Relaxed structures from a DFT study of a C dangling bond (backed by three Si) near the interface of Al2O3 on 4H-SiC(0001)

They can include metastable forms and reference structures, such as a clean host or a free molecule. Learned potentials proposed many of the starting structures, and made any amorphous part.

A reaction's end (Al50C75H4O81Si75), relaxed in r2SCAN:
285
Lattice="11.0974 0 0 -0.4268 11.0892 0 0.2194 0.2714 24.2736" pbc="T T T"
C 8.168 0.784 0.12
C 10.316 3.067 0.219
C 7.304 3.734 0.21
C 4.271 4.426 0.173
C 6.475 6.643 0.221
C 0.428 8.194 0.205
C 5.575 9.616 0.177
C 0.047 0.077 0.292
C 5.165 1.505 0.312
C 3.42 7.501 0.277
C 8.667 8.901 0.259
C 2.578 10.464 0.283
C 2.203 2.324 0.375
C 1.282 5.223 0.374
C 9.45 5.967 0.424
Si 6.475 0.253 0.801
Si 8.596 2.508 0.789
Si 5.598 3.258 0.839
Si 4.73 6.177 0.764
Si 6.881 8.388 0.788
Si 0.448 1.827 0.882
Si 7.721 5.437 0.9
Si 1.693 7.004 0.866
Si 3.913 9.195 0.899
Si 0.863 9.884 0.882
Si 8.989 10.67 0.854
Si 3.482 1.06 0.98
Si 2.628 4.043 1
Si 9.904 7.687 0.986
Si 10.695 4.728 1.05
C 6.46 0.286 2.723
C 8.591 2.511 2.724
C 5.594 3.259 2.748
C 4.727 6.215 2.704
C 6.897 8.428 2.711
C 3.464 1.048 2.825
C 0.483 1.793 2.777
C 2.61 4.014 2.846
C 7.724 5.46 2.787
C 1.742 6.957 2.774
C 9.873 7.695 2.841
C 3.882 9.193 2.774
C 0.906 9.914 2.775
C 9.014 10.657 2.754
C 10.709 4.73 2.881
Si 1.748 0.548 3.417
Si 9.86 1.292 3.393
Si 6.884 2.018 3.364
Si 3.905 2.779 3.434
Si 8.988 4.224 3.432
Si 6.01 4.986 3.387
Si 3.039 5.749 3.415
Si 8.152 7.194 3.406
Si 5.177 7.937 3.357
Si 2.179 8.681 3.41
Si 10.291 9.43 3.417
Si 7.308 10.152 3.376
Si 4.336 10.9 3.411
Si 0.902 3.501 3.46
Si 0.052 6.468 3.46
C 1.754 0.547 5.306
C 9.864 1.293 5.295
C 6.876 2.022 5.275
C 3.896 2.769 5.317
C 0.906 3.502 5.335
C 9 4.237 5.318
C 6.014 4.988 5.287
C 3.039 5.734 5.309
C 0.052 6.464 5.336
C 8.152 7.202 5.3
C 5.171 7.94 5.27
C 2.183 8.679 5.304
C 10.293 9.43 5.305
C 7.304 10.153 5.278
C 4.321 10.898 5.299
Si 6.455 0.297 5.915
Si 3.464 1.04 5.927
Si 0.474 1.775 5.938
Si 8.574 2.514 5.928
Si 5.607 3.263 5.921
Si 2.615 4.004 5.939
Si 10.714 4.734 5.947
Si 7.723 5.478 5.926
Si 4.746 6.223 5.926
Si 1.759 6.957 5.947
Si 9.861 7.702 5.93
Si 6.873 8.433 5.92
Si 3.894 9.171 5.923
Si 0.904 9.91 5.933
Si 9.007 10.656 5.92
C 6.445 0.294 7.801
C 3.464 1.042 7.81
C 0.479 1.774 7.822
C 8.571 2.516 7.818
C 5.61 3.267 7.809
C 2.615 4 7.825
C 10.716 4.733 7.829
C 7.733 5.485 7.809
C 4.747 6.222 7.817
C 1.759 6.948 7.831
C 9.863 7.705 7.808
C 6.87 8.434 7.81
C 3.889 9.172 7.819
C 0.908 9.902 7.818
C 9.005 10.657 7.806
Si 8.139 0.787 8.443
Si 5.176 1.538 8.428
Si 2.191 2.274 8.45
Si 10.282 3 8.442
Si 4.327 4.494 8.444
Si 9.438 5.985 8.449
Si 8.576 8.93 8.444
Si 10.722 11.13 8.439
Si 7.311 3.776 8.459
Si 1.329 5.222 8.463
Si 6.458 6.707 8.461
Si 3.465 7.448 8.459
Si 0.473 8.176 8.455
Si 5.595 9.661 8.463
Si 2.61 10.411 8.455
C 8.117 0.781 10.339
C 5.175 1.551 10.301
C 10.27 2.986 10.324
C 4.327 4.488 10.341
C 9.455 6.001 10.321
C 6.465 6.702 10.349
C 8.571 8.937 10.322
C 10.726 11.116 10.323
C 2.197 2.28 10.361
C 7.321 3.796 10.376
C 1.328 5.205 10.367
C 3.455 7.442 10.359
C 0.481 8.163 10.35
C 5.584 9.654 10.37
C 2.609 10.423 10.361
Si 0.474 1.761 10.909
Si 8.552 2.503 10.903
Si 5.62 3.267 10.929
Si 10.69 4.728 10.948
Si 8.995 10.656 10.914
Si 6.404 0.295 10.984
Si 3.487 1.065 10.963
Si 2.623 4.003 10.953
Si 7.786 5.54 11.041
Si 4.762 6.218 10.955
Si 1.75 6.919 10.972
Si 9.856 7.723 10.967
Si 6.872 8.422 11.005
Si 3.876 9.164 10.965
Si 0.905 9.883 10.957
H 0.504 1.714 12.384
H 4.727 6.19 12.447
O 10.587 4.674 12.533
O 9.071 10.739 12.55
O 6.18 0.349 12.616
O 3.63 1.155 12.641
O 8.43 2.444 12.565
O 5.606 3.197 12.602
O 2.771 4.018 12.635
O 1.83 6.872 12.637
O 9.746 7.9 12.622
O 6.909 8.287 12.604
O 3.753 9.256 12.618
O 0.885 9.687 12.603
O 8.008 5.699 12.675
Al 4.248 10.831 13.481
Al 4.007 2.907 13.568
Al 8.115 7.435 13.565
Al 9.351 4.128 13.661
Al 2.005 8.493 13.681
Al 10.167 9.445 13.695
Al 9.565 1.06 13.752
Al 6.903 2.368 13.756
Al 2.55 5.436 13.93
O 10.322 2.638 14.136
O 10.487 11.137 14.408
O 7.962 1.035 14.61
O 5.137 1.954 14.64
O 7.735 3.778 14.595
O 8.697 8.92 14.621
O 2.714 10.156 14.603
O 3.932 4.405 14.731
O 2.875 7.098 14.732
O 0.467 8.762 14.778
O 2.039 1.708 14.874
Al 1.101 11.081 14.871
O 1.262 4.571 14.961
Al 0.703 2.824 15.053
O 9.758 5.25 15.051
O 5.155 10.463 15.136
O 7.615 6.831 15.242
Al 7.934 5.147 15.731
Al 6.686 11.185 15.78
Al 0.132 5.51 15.979
Al 3.824 9.624 16.067
Al 8.144 8.392 16.224
Al 4.739 1.392 16.252
Al 4.44 4.411 16.418
Al 2.84 7.175 16.49
O 10.956 2.403 16.631
O 0.975 6.902 16.637
Al 0.371 8.629 16.605
O 0.588 10.694 16.614
O 6.231 4.396 16.758
O 4.531 8.011 16.824
O 6.399 1.389 16.896
O 2.312 8.896 16.852
O 7.364 10.02 16.902
O 3.472 11.133 17.025
O 4.052 2.791 17.137
O 9.7 8.468 17.153
O 8.881 5.071 17.318
O 3.252 5.547 17.268
Al 0.231 0.958 17.561
O 0.34 4.716 17.636
Al 6.848 2.957 17.691
Al 10.034 3.579 17.749
O 7.289 7.451 17.718
Al 1.92 10.458 17.855
O 8.527 2.631 18.086
Al 5.625 7.783 18.206
O 1.844 1.117 18.375
Al 1.873 5.183 18.41
Al 8.641 6.483 18.361
O 9.656 11.23 18.541
Al 3.279 2.13 18.58
O 0.578 9.077 18.616
Al 7.118 10.316 18.685
O 5.539 9.486 18.889
Al 9.896 9.082 18.979
O 10.631 2.621 19.229
O 2.377 3.572 19.203
Al 9.147 1.467 19.399
O 6.16 3.463 19.356
O 9.822 7.244 19.422
O 2.688 10.013 19.354
O 4.599 1.194 19.474
O 5.356 6.462 19.515
O 7.366 0.816 19.554
O 8.182 9.302 19.612
O 1.689 6.447 19.681
Al 4.304 10.475 19.672
O 8.132 5.512 19.766
Al 1.779 8.427 19.829
Al 6.471 5.119 19.943
Al 1.012 2.842 20.108
Al 5.922 2.048 20.451
O 3.382 8.138 20.599
Al 9.432 6.288 20.923
O 10.203 9.704 20.944
O 1.517 1.37 21.037
Al 4.422 6.896 21.06
O 9.617 1.166 21.199
O 0.676 4.184 21.184
Al 1.504 5.817 21.427
Al 8.515 9.187 21.407
O 4.513 10.334 21.436
Al 11.155 0.265 21.486
O 1.365 9.091 21.518
O 4.423 2.559 21.602
O 3.42 5.473 21.599
O 11.021 6.846 21.735
O 8.281 7.397 21.712
O 7.205 2.34 21.79
O 6.443 5.147 21.782
O 5.728 7.883 21.853
O 9.249 4.69 22.015
Al 3.024 9.335 22.039
O 7.27 10.362 21.967
Al 2.984 1.443 22.122
Al 8.261 0.945 22.38
Al 7.656 3.957 22.518
Al -0.006 8.523 22.529
Al 5.753 9.602 22.485
Al 3.937 4.066 22.614
Al 6.882 6.786 22.568
Al 10.843 4.2 22.733
O 2.751 10.961 23.031
O 0.384 0.352 23.14
O 3.515 8.039 23.121
O 9.366 9.148 23.116
O 2.6 2.818 23.173
O 1.227 5.255 23.218
H 5.359 1.768 23.491
H 9.721 6.287 23.61

A reaction's end (Al50C75H4O81Si75), relaxed in r2SCAN:
285
Lattice="11.0974 0 0 -0.4268 11.0892 0 0.2194 0.2714 24.2736" pbc="T T T"
C 8.183 0.757 0.13
C 7.326 3.704 0.203
C 4.302 4.411 0.176
C 6.518 6.617 0.21
C 0.45 8.176 0.196
C 5.593 9.599 0.181
C 0.064 0.045 0.3
C 5.184 1.486 0.314
C 10.333 3.011 0.328
C 9.541 5.872 0.327
C 3.445 7.489 0.278
C 8.682 8.863 0.263
C 2.586 10.451 0.279
C 2.223 2.314 0.381
C 1.329 5.239 0.408
Si 6.49 0.23 0.809
Si 8.582 2.469 0.827
Si 5.622 3.24 0.842
Si 4.766 6.162 0.759
Si 6.9 8.364 0.787
Si 0.494 1.771 0.93
Si 7.806 5.41 0.852
Si 1.726 7.007 0.899
Si 9.927 7.601 0.933
Si 3.931 9.183 0.897
Si 0.88 9.855 0.888
Si 9.007 10.634 0.863
Si 3.501 1.043 0.978
Si 2.657 4.031 0.997
Si 10.739 4.712 1.093
C 6.478 0.269 2.729
C 8.606 2.489 2.743
C 5.616 3.241 2.748
C 4.751 6.2 2.7
C 6.916 8.408 2.71
C 3.482 1.032 2.825
C 0.508 1.765 2.805
C 2.631 4.002 2.846
C 7.756 5.441 2.762
C 1.765 6.952 2.796
C 9.893 7.66 2.811
C 3.899 9.18 2.775
C 0.924 9.894 2.78
C 9.032 10.634 2.759
C 10.744 4.696 2.91
Si 1.771 0.521 3.431
Si 9.878 1.267 3.406
Si 6.898 1.999 3.376
Si 3.925 2.765 3.434
Si 9.008 4.209 3.436
Si 6.04 4.972 3.374
Si 3.062 5.736 3.418
Si 8.175 7.17 3.393
Si 5.197 7.922 3.356
Si 2.199 8.669 3.423
Si 10.307 9.397 3.406
Si 7.324 10.13 3.378
Si 4.354 10.884 3.414
Si 0.934 3.477 3.479
Si 0.072 6.45 3.465
C 1.772 0.528 5.315
C 9.88 1.276 5.302
C 6.891 2.006 5.281
C 3.913 2.754 5.318
C 0.927 3.482 5.348
C 9.017 4.221 5.322
C 6.034 4.974 5.28
C 3.057 5.719 5.312
C 0.068 6.448 5.34
C 8.169 7.185 5.292
C 5.187 7.926 5.269
C 2.2 8.666 5.313
C 10.308 9.409 5.3
C 7.319 10.137 5.28
C 4.336 10.884 5.302
Si 6.469 0.281 5.918
Si 3.481 1.025 5.932
Si 0.492 1.757 5.946
Si 8.59 2.499 5.933
Si 5.624 3.25 5.921
Si 2.635 3.989 5.946
Si 7.739 5.464 5.925
Si 4.764 6.207 5.925
Si 1.776 6.942 5.949
Si 9.875 7.685 5.93
Si 6.889 8.416 5.918
Si 3.91 9.157 5.927
Si 0.918 9.892 5.937
Si 9.022 10.637 5.92
Si 10.731 4.718 5.95
C 6.456 0.281 7.803
C 3.476 1.03 7.814
C 0.492 1.76 7.827
C 8.583 2.504 7.821
C 5.622 3.256 7.81
C 2.63 3.987 7.829
C 10.729 4.72 7.831
C 7.746 5.472 7.808
C 4.761 6.209 7.817
C 1.772 6.935 7.832
C 9.874 7.691 7.807
C 6.882 8.42 7.809
C 3.901 9.16 7.822
C 0.918 9.889 7.82
C 9.017 10.643 7.806
Si 8.15 0.775 8.443
Si 5.188 1.527 8.431
Si 10.294 2.987 8.444
Si 4.339 4.483 8.448
Si 9.45 5.972 8.448
Si 8.587 8.918 8.443
Si 10.732 11.118 8.441
Si 2.203 2.262 8.454
Si 7.322 3.764 8.461
Si 1.342 5.21 8.464
Si 6.47 6.694 8.46
Si 3.477 7.435 8.46
Si 0.484 8.162 8.455
Si 5.607 9.648 8.464
Si 2.621 10.398 8.456
C 8.124 0.773 10.339
C 5.182 1.543 10.303
C 10.277 2.977 10.325
C 4.334 4.479 10.345
C 9.464 5.992 10.32
C 6.474 6.692 10.348
C 0.489 8.153 10.349
C 8.579 8.929 10.321
C 10.732 11.108 10.324
C 2.204 2.271 10.364
C 7.326 3.787 10.379
C 1.337 5.196 10.366
C 3.464 7.432 10.36
C 5.591 9.645 10.37
C 2.616 10.413 10.361
Si 0.48 1.753 10.912
Si 8.559 2.494 10.903
Si 5.624 3.257 10.936
Si 10.7 4.719 10.946
Si 9 10.649 10.913
Si 6.409 0.286 10.986
Si 3.493 1.056 10.965
Si 2.629 3.995 10.956
Si 7.795 5.53 11.039
Si 4.771 6.209 10.957
Si 1.758 6.91 10.971
Si 9.864 7.714 10.966
Si 6.879 8.413 10.999
Si 3.882 9.155 10.966
Si 0.911 9.874 10.952
H 0.505 1.71 12.388
H 4.739 6.183 12.449
O 10.6 4.664 12.529
O 9.069 10.743 12.547
O 6.178 0.344 12.616
O 3.628 1.147 12.643
O 8.432 2.444 12.566
O 5.598 3.188 12.611
O 2.769 4.016 12.639
O 1.831 6.867 12.636
O 9.75 7.899 12.619
O 6.91 8.276 12.598
O 3.753 9.248 12.618
O 0.883 9.684 12.597
O 8.023 5.687 12.673
Al 4.248 10.823 13.482
Al 3.988 2.899 13.582
Al 9.344 4.141 13.648
Al 8.124 7.441 13.558
Al 1.995 8.495 13.68
Al 10.166 9.459 13.685
Al 9.554 1.072 13.752
Al 6.895 2.379 13.759
Al 2.539 5.439 13.933
O 10.308 2.65 14.15
O 10.488 11.154 14.396
O 7.945 1.052 14.609
O 7.722 3.789 14.591
O 8.688 8.942 14.6
O 2.701 10.161 14.593
O 5.111 1.952 14.662
O 3.911 4.406 14.745
O 2.859 7.102 14.735
O 0.455 8.768 14.769
O 2.037 1.73 14.872
Al 1.099 11.1 14.864
O 1.246 4.586 14.964
O 9.746 5.278 15.023
Al 0.693 2.84 15.061
O 5.155 10.433 15.112
O 7.606 6.853 15.23
Al 7.928 5.167 15.703
Al 6.643 11.215 15.77
Al 0.111 5.532 15.969
Al 3.815 9.629 16.053
Al 8.117 8.443 16.198
Al 4.689 1.436 16.288
Al 4.403 4.428 16.438
Al 2.814 7.188 16.493
O 0.948 6.924 16.633
Al 0.357 8.654 16.594
O 0.579 10.707 16.601
O 10.96 2.428 16.65
O 6.196 4.411 16.762
O 4.509 8.022 16.815
O 2.297 8.909 16.849
O 6.362 1.41 16.9
O 7.351 10.069 16.891
O 3.469 11.129 17.011
O 9.677 8.511 17.126
O 3.995 2.82 17.184
O 8.868 5.097 17.285
O 3.215 5.564 17.285
Al 0.243 0.976 17.561
O 0.309 4.751 17.632
Al 6.829 2.977 17.685
O 7.259 7.515 17.68
Al 10.02 3.605 17.759
Al 1.918 10.475 17.845
O 8.51 2.653 18.067
Al 5.6 7.819 18.194
Al 8.613 6.538 18.276
O 1.844 1.11 18.364
Al 1.828 5.209 18.426
O 9.664 11.276 18.549
Al 3.209 2.179 18.646
O 0.561 9.099 18.607
Al 7.085 10.364 18.668
Al 9.878 9.146 18.943
O 5.518 9.521 18.882
O 10.583 2.697 19.277
O 6.133 3.476 19.349
O 2.295 3.612 19.268
Al 9.135 1.509 19.401
O 9.784 7.293 19.36
O 2.666 10.026 19.359
O 7.338 0.86 19.548
O 4.56 1.213 19.486
O 5.324 6.498 19.491
O 8.18 9.383 19.591
O 8.047 5.582 19.672
O 1.68 6.499 19.69
Al 4.279 10.495 19.684
Al 1.776 8.44 19.814
Al 6.412 5.139 19.91
Al 0.888 3.012 20.261
Al 5.91 2.055 20.44
O 3.386 8.153 20.594
Al 9.274 6.37 20.797
O 10.204 9.752 20.959
O 1.464 1.463 21.062
Al 4.435 6.92 21.057
O 9.584 1.191 21.207
O 0.557 4.405 21.216
Al 1.618 5.795 21.405
Al 8.496 9.261 21.387
O 4.495 10.342 21.445
Al 11.13 0.329 21.489
O 1.351 9.017 21.516
O 4.419 2.56 21.608
O 3.46 5.464 21.584
O 8.194 7.497 21.623
O 7.187 2.369 21.789
O 6.377 5.173 21.754
O 10.84 6.864 21.776
O 5.7 7.9 21.877
O 9.076 4.887 21.977
Al 3.006 9.324 22.043
O 7.239 10.407 21.958
Al 2.954 1.469 22.126
Al 8.237 0.977 22.39
Al 7.608 3.994 22.505
Al -0.051 8.592 22.533
Al 5.742 9.617 22.488
Al 3.979 4.063 22.618
Al 6.884 6.808 22.551
Al 10.533 5.438 22.867
O 2.722 10.966 23.022
O 0.383 0.314 23.144
O 3.505 8.036 23.128
O 9.339 9.159 23.111
O 2.602 2.848 23.183
O 1.255 5.488 23.238
H 5.375 1.746 23.494
H 10.647 3.225 23.501

A reaction's end (Al50C75H4O81Si75), relaxed in HSE06:
285
Lattice="11.0974 0 0 -0.4268 11.0892 0 0.2194 0.2714 24.2736" pbc="T T T"
C 8.166 0.789 0.127
C 10.315 3.075 0.227
C 7.303 3.739 0.218
C 4.272 4.431 0.184
C 6.475 6.649 0.23
C 0.426 8.201 0.21
C 5.575 9.62 0.188
C 0.046 0.082 0.291
C 5.164 1.511 0.323
C 3.419 7.51 0.282
C 8.668 8.905 0.257
C 2.578 10.473 0.276
C 2.205 2.33 0.374
C 1.28 5.229 0.37
C 9.45 5.971 0.432
Si 6.474 0.258 0.811
Si 8.596 2.513 0.797
Si 4.728 6.185 0.774
Si 6.884 8.394 0.798
Si 0.449 1.833 0.886
Si 5.598 3.263 0.851
Si 7.721 5.442 0.909
Si 1.693 7.009 0.871
Si 3.91 9.204 0.909
Si 0.864 9.892 0.888
Si 8.99 10.673 0.86
Si 3.48 1.065 0.99
Si 2.625 4.049 1.006
Si 9.904 7.693 0.993
Si 10.696 4.733 1.059
C 6.461 0.291 2.729
C 8.592 2.516 2.728
C 4.727 6.22 2.71
C 6.898 8.433 2.717
C 3.464 1.053 2.832
C 0.483 1.798 2.78
C 5.595 3.264 2.755
C 7.724 5.465 2.793
C 1.742 6.962 2.777
C 9.873 7.701 2.846
C 3.882 9.2 2.782
C 0.906 9.919 2.779
C 9.014 10.662 2.758
C 2.609 4.02 2.851
C 10.71 4.736 2.888
Si 1.748 0.553 3.421
Si 9.861 1.297 3.396
Si 6.884 2.023 3.368
Si 3.905 2.785 3.438
Si 8.988 4.229 3.435
Si 6.01 4.992 3.391
Si 3.038 5.755 3.418
Si 8.152 7.199 3.409
Si 5.177 7.943 3.361
Si 2.179 8.686 3.414
Si 10.291 9.436 3.42
Si 7.308 10.157 3.379
Si 4.336 10.906 3.417
Si 0.902 3.506 3.463
Si 0.053 6.474 3.463
C 1.754 0.552 5.308
C 9.864 1.298 5.295
C 6.877 2.027 5.275
C 3.896 2.775 5.319
C 0.906 3.506 5.337
C 9.001 4.242 5.319
C 6.014 4.994 5.288
C 3.039 5.74 5.31
C 0.052 6.469 5.338
C 8.152 7.207 5.3
C 5.171 7.946 5.27
C 2.183 8.684 5.306
C 10.293 9.436 5.306
C 7.305 10.159 5.279
C 4.321 10.904 5.302
Si 6.455 0.302 5.914
Si 3.465 1.046 5.926
Si 0.475 1.78 5.938
Si 8.575 2.519 5.927
Si 5.608 3.268 5.92
Si 2.616 4.01 5.939
Si 10.714 4.739 5.946
Si 7.723 5.484 5.924
Si 4.746 6.228 5.925
Si 1.76 6.962 5.946
Si 9.861 7.708 5.928
Si 6.873 8.439 5.917
Si 3.894 9.176 5.922
Si 0.905 9.915 5.932
Si 9.007 10.662 5.919
C 6.446 0.299 7.798
C 3.464 1.047 7.808
C 0.48 1.778 7.82
C 8.571 2.521 7.815
C 5.612 3.272 7.806
C 2.616 4.006 7.823
C 10.717 4.738 7.826
C 7.734 5.49 7.805
C 4.748 6.228 7.813
C 1.759 6.953 7.829
C 9.863 7.71 7.804
C 6.87 8.44 7.804
C 3.889 9.178 7.816
C 0.909 9.907 7.815
C 9.006 10.663 7.803
Si 8.139 0.792 8.439
Si 5.177 1.543 8.423
Si 2.193 2.279 8.447
Si 10.283 3.004 8.435
Si 4.328 4.5 8.439
Si 9.438 5.99 8.443
Si 8.576 8.936 8.437
Si 10.723 11.135 8.434
Si 7.313 3.781 8.455
Si 1.329 5.227 8.461
Si 6.459 6.714 8.453
Si 3.465 7.454 8.454
Si 0.473 8.181 8.45
Si 5.596 9.666 8.457
Si 2.61 10.417 8.451
C 8.117 0.786 10.334
C 5.177 1.557 10.294
C 10.27 2.99 10.313
C 4.33 4.493 10.333
C 9.456 6.007 10.313
C 6.465 6.709 10.336
C 3.455 7.449 10.35
C 0.482 8.167 10.343
C 8.571 8.943 10.313
C 10.728 11.12 10.315
C 2.198 2.285 10.355
C 7.324 3.804 10.369
C 1.327 5.209 10.366
C 5.585 9.659 10.361
C 2.609 10.43 10.355
Si 0.473 1.766 10.897
Si 8.554 2.508 10.896
Si 5.624 3.272 10.916
Si 2.627 4.008 10.945
Si 10.685 4.729 10.939
Si 4.763 6.226 10.94
Si 0.906 9.886 10.95
Si 8.997 10.661 10.902
Si 6.402 0.299 10.976
Si 3.49 1.072 10.957
Si 7.785 5.551 11.032
Si 1.752 6.925 10.965
Si 9.855 7.729 10.957
Si 6.873 8.427 10.993
Si 3.876 9.171 10.954
H 0.499 1.72 12.371
H 4.734 6.2 12.431
O 10.568 4.662 12.521
O 9.075 10.739 12.536
O 6.174 0.35 12.605
O 3.636 1.166 12.634
O 8.437 2.445 12.558
O 5.618 3.198 12.589
O 2.787 4.024 12.626
O 1.835 6.879 12.627
O 9.745 7.906 12.609
O 6.91 8.294 12.59
O 3.753 9.264 12.605
O 0.887 9.685 12.593
O 7.993 5.724 12.658
Al 4.034 2.917 13.548
Al 8.11 7.433 13.548
Al 4.244 10.835 13.47
Al 9.562 1.042 13.747
Al 6.909 2.365 13.748
Al 9.365 4.091 13.663
Al 2.01 8.491 13.668
Al 10.161 9.439 13.683
Al 2.554 5.42 13.931
O 10.329 2.61 14.135
O 10.47 11.116 14.411
O 7.956 1.03 14.599
O 5.144 1.963 14.634
O 7.744 3.775 14.582
O 8.697 8.908 14.612
O 2.717 10.139 14.595
O 3.935 4.396 14.727
O 2.873 7.083 14.723
O 0.476 8.784 14.772
O 2.016 1.659 14.891
Al 1.082 11.035 14.874
O 1.268 4.542 14.956
Al 0.704 2.791 15.06
O 9.773 5.21 15.055
O 5.141 10.482 15.139
O 7.639 6.821 15.236
Al 7.965 5.139 15.718
Al 6.681 11.188 15.779
Al 0.146 5.482 15.978
Al 3.814 9.621 16.063
Al 4.739 1.376 16.239
Al 8.152 8.385 16.217
Al 4.439 4.389 16.416
Al 2.835 7.164 16.48
O 10.955 2.391 16.641
O 0.968 6.892 16.613
Al 0.372 8.621 16.598
O 0.577 10.671 16.625
O 6.224 4.375 16.759
O 4.523 8.012 16.823
O 2.303 8.883 16.845
O 6.397 1.385 16.892
O 7.363 10.017 16.893
O 3.464 11.124 17.025
O 4.045 2.771 17.133
O 9.704 8.463 17.151
O 8.886 5.069 17.318
O 3.248 5.535 17.262
Al 0.232 0.943 17.566
O 0.347 4.705 17.636
Al 6.846 2.95 17.695
O 7.288 7.451 17.711
Al 10.037 3.571 17.755
Al 1.916 10.439 17.858
O 8.527 2.631 18.091
Al 5.626 7.785 18.201
O 1.84 1.092 18.385
Al 1.88 5.165 18.415
Al 8.635 6.479 18.36
O 9.653 11.23 18.544
Al 3.274 2.107 18.575
O 0.579 9.064 18.629
Al 7.126 10.314 18.681
O 5.547 9.484 18.89
Al 9.896 9.067 18.977
O 10.628 2.623 19.242
O 2.373 3.55 19.203
O 2.702 9.985 19.345
Al 9.147 1.462 19.401
O 6.16 3.462 19.363
O 9.813 7.239 19.421
O 7.37 0.813 19.55
O 4.597 1.186 19.485
O 5.358 6.463 19.515
O 8.192 9.307 19.615
O 1.695 6.429 19.683
Al 4.308 10.466 19.677
O 8.129 5.515 19.767
Al 1.779 8.42 19.843
Al 6.472 5.119 19.948
Al 1.008 2.838 20.121
Al 5.914 2.053 20.457
O 3.37 8.121 20.623
Al 9.426 6.293 20.926
O 10.204 9.697 20.969
O 1.513 1.37 21.056
Al 4.426 6.888 21.062
O 9.612 1.156 21.205
O 0.679 4.179 21.201
Al 1.504 5.811 21.429
Al 8.512 9.189 21.415
O 4.505 10.32 21.442
Al 11.148 0.263 21.502
O 1.366 9.093 21.527
O 4.417 2.554 21.614
O 3.422 5.469 21.61
O 11.021 6.845 21.733
O 8.277 7.401 21.714
O 7.202 2.341 21.793
O 6.445 5.147 21.785
O 5.724 7.873 21.86
O 9.245 4.698 22.019
O 7.26 10.358 21.973
Al 2.982 1.443 22.138
Al 3.023 9.327 22.051
Al 8.253 0.941 22.384
Al 7.656 3.958 22.525
Al -0.014 8.53 22.531
Al 5.745 9.591 22.496
Al 3.939 4.064 22.627
Al 6.883 6.785 22.575
Al 10.837 4.22 22.743
O 3.531 8.059 23.147
O 9.351 9.14 23.134
O 2.757 10.963 23.05
O 0.378 0.337 23.153
O 2.609 2.815 23.194
O 1.224 5.266 23.231
H 5.357 1.778 23.504
H 9.721 6.29 23.618
